Tetragonal MgAg2TiS4 from first principles

MgAg2TiS4 was built from MgAg2GeTe4 (I-42m; itself a constructed crystal) by replacing Te by S, then replacing Ge by Ti.

The geometry is from r2SCAN (our DFT code, 500 eV cutoff) under symmetry constraints. Single-point runs followed with the hybrid HSE06 (our DFT code). Values from PBEsol (our DFT code) and the machine-learned potential SevenNet-l3i5 follow a separate relaxation.

Computing times, on virtual CPUs of a shared AMD EPYC server
Method | k-points | One run
r2SCAN (our DFT code) | 6×6×6 | 55 s on 1 CPU
PBEsol (our DFT code) | 6×6×6 | 43 s on 1 CPU
r2SCAN+D3(BJ) (our DFT code) | 6×6×6 | 2.4 min on 1 CPU
B3PW91 (VASP) | 4×4×4 | not given
HSE06 (our DFT code) | 4×4×4 | 46 s on 2 CPUs
SevenNet-l3i5 | n/a | under 1 s on 1 CPU
One run is the wall time to compute the 8-atom cell from scratch, at fixed geometry with those k-points, plus any analysis of its bands, orbitals and charges, which differs between methods.

The formation energy's elemental references include the S8 molecule.

{"space_group": "I-42m (No. 121)", "abc_angstrom": [5.622, 5.622, 11.492], "angles": [90, 90, 90], "sites": [["Mg", "2a", 0, 0, 0], ["Ti", "2b", 0, 0, 0.5], ["Ag", "4d", 0, 0.5, 0.25], ["S", "8i", 0.2641, 0.2641, 0.1129]]}

Mg has 4 S at 2.47 Å; Ti has 4 S at 2.28 Å; Ag has 4 S at 2.54 Å.

At 0 K, r2SCAN finds no imaginary vibration at the zone centre.

Property | r2SCAN | HSE06 | PBEsol | SevenNet-l3i5
Band gap (eV) | 1.41 | 2.17 | 1.11 | n/a
Formation energy (eV/atom) | −1.012 | n/a | −0.837 | −0.838
Volume per atom (Å³) | 22.70 | n/a | 21.95 | 23.30
Mean static permittivity | 9.7 | n/a | 11.0 | n/a
Bulk modulus (GPa) | n/a | n/a | 66 | 54
Harmonic-mean electron mass (m_e) | 1.289 | n/a | 1.174 | n/a
Harmonic-mean hole mass (m_e) | 1.99 | n/a | 2.32 | n/a

In r2SCAN the gap is indirect; the valence edge is mainly S p and Ag d; the conduction edge is mainly Ti d. Local-orbital vdW-DF2 in the program SIESTA disagrees on the volume per atom, giving 25.17 Å³.